Relaxed surfaces of ZnBe2Te3 (Imm2)

Miller indices refer to the conventional cell with roughly a = 12.1 Å, b = 4.0 Å, c = 5.7 Å. A slab's termination, or an adsorbate's site, needn't be the most stable one. Unless it was free, the lattice is the bulk crystal's, which may come from another functional.

A (100) slab (6 Be, 9 Te and 3 Zn atoms), relaxed in r2SCAN+rVV10 with the first 6 atoms held:
18
Lattice="4.0819 0 0 0 5.799 0 0 0 30.5745" pbc="T T F"
Te 0 1.506 13.336
Be 2.041 2.883 13.258
Te 2.041 4.405 15.169
Be 0 5.782 15.247
Te 0 1.273 17.317
Zn 2.041 2.894 17.317
Te 2.041 4.303 7.072
Be 0 5.405 7.65
Te 0 1.509 9.055
Be 2.041 2.885 9.065
Te 2.041 4.157 11.175
Zn 0 5.781 11.209
Be 0 5.779 19.373
Te 2.041 4.393 19.481
Te 0 1.519 21.281
Be 2.041 2.904 21.463
Zn 0 5.354 22.937
Te 2.041 4.011 23.64

A (010) slab (12 Be, 18 Te and 6 Zn atoms), relaxed in r2SCAN+rVV10:
36
Lattice="5.799 0 0 0 12.2558 0 0 0 24.4647" pbc="T T F"
Te 1.273 6.128 6.864
Te 1.538 2.196 7.01
Te 1.538 10.059 7.01
Zn 0.335 0 7.584
Be 0.294 4.112 7.647
Be 0.294 8.144 7.647
Zn 2.76 6.128 9.038
Te 4.08 0 9.129
Be 2.791 2.08 9.11
Be 2.791 10.176 9.11
Te 4.312 4.002 9.224
Te 4.312 8.254 9.224
Zn 5.703 0 11.209
Te 1.43 2.148 11.183
Te 1.216 6.128 11.188
Te 1.43 10.108 11.183
Be 5.703 4.07 11.258
Be 5.703 8.185 11.258
Be 2.804 2.058 13.206
Be 2.804 10.198 13.206
Te 4.116 0 13.276
Te 4.33 3.98 13.282
Zn 2.804 6.128 13.256
Te 4.33 8.275 13.282
Te 1.412 2.126 15.241
Te 1.412 10.13 15.241
Te 1.18 6.128 15.335
Zn 5.659 0 15.426
Be 5.69 4.048 15.355
Be 5.69 8.208 15.355
Be 3.193 2.016 16.817
Be 3.193 10.24 16.817
Zn 3.235 6.128 16.881
Te 4.438 3.931 17.455
Te 4.438 8.324 17.455
Te 4.173 0 17.6

A (100) slab (6 Be, 9 Te and 3 Zn atoms), relaxed in r2SCAN+rVV10:
18
Lattice="4.0819 0 0 0 5.799 0 0 0 30.8108" pbc="T T F"
Te 0 1.471 6.971
Be 2.041 2.51 7.671
Zn 0 0.077 9.2
Te 2.041 4.241 9.296
Te 0 1.551 11.409
Be 2.041 2.935 11.368
Be 0 0.034 13.329
Te 2.041 4.459 13.265
Te 0 1.324 15.405
Zn 2.041 2.943 15.405
Be 0 0.034 17.481
Te 2.041 4.459 17.545
Te 0 1.551 19.402
Be 2.041 2.935 19.443
Te 2.041 4.241 21.515
Zn 0 0.077 21.611
Be 2.041 2.51 23.14
Te 0 1.471 23.839

A (312) slab (10 Be, 15 Te and 5 Zn atoms), relaxed in r2SCAN+rVV10 with the first 6 atoms held:
30
Lattice="7.0798 0 0 0.0215 10.0137 0 0 0 22.6607" pbc="T T F"
Te 5.981 5.936 11.222
Be 3.52 0.002 11.321
Te 3.428 2.464 11.334
Zn 5.905 3.334 11.342
Be 1.22 6.678 11.348
Te 1.264 9.139 11.439
Te 1.262 9.307 6.897
Te 5.679 5.883 7.11
Te 3.502 2.569 7.219
Be 3.241 0.253 7.733
Zn 0.895 6.893 7.674
Be 5.565 3.606 7.772
Te 0.085 2.57 9.177
Be 4.727 6.679 9.224
Zn 0.102 9.957 9.177
Be 2.399 3.351 9.266
Te 4.661 9.147 9.291
Te 2.452 5.802 9.415
Te 4.81 9.26 13.274
Be 2.367 3.32 13.431
Te 2.286 5.776 13.354
Te 0.075 2.429 13.484
Zn 4.774 6.649 13.456
Be 0.055 9.973 13.452
Be 5.631 3.552 14.931
Be 0.846 6.826 14.921
Zn 3.164 0.278 14.972
Te 3.48 2.753 15.544
Te 0.978 9.117 15.558
Te 5.93 5.792 15.658
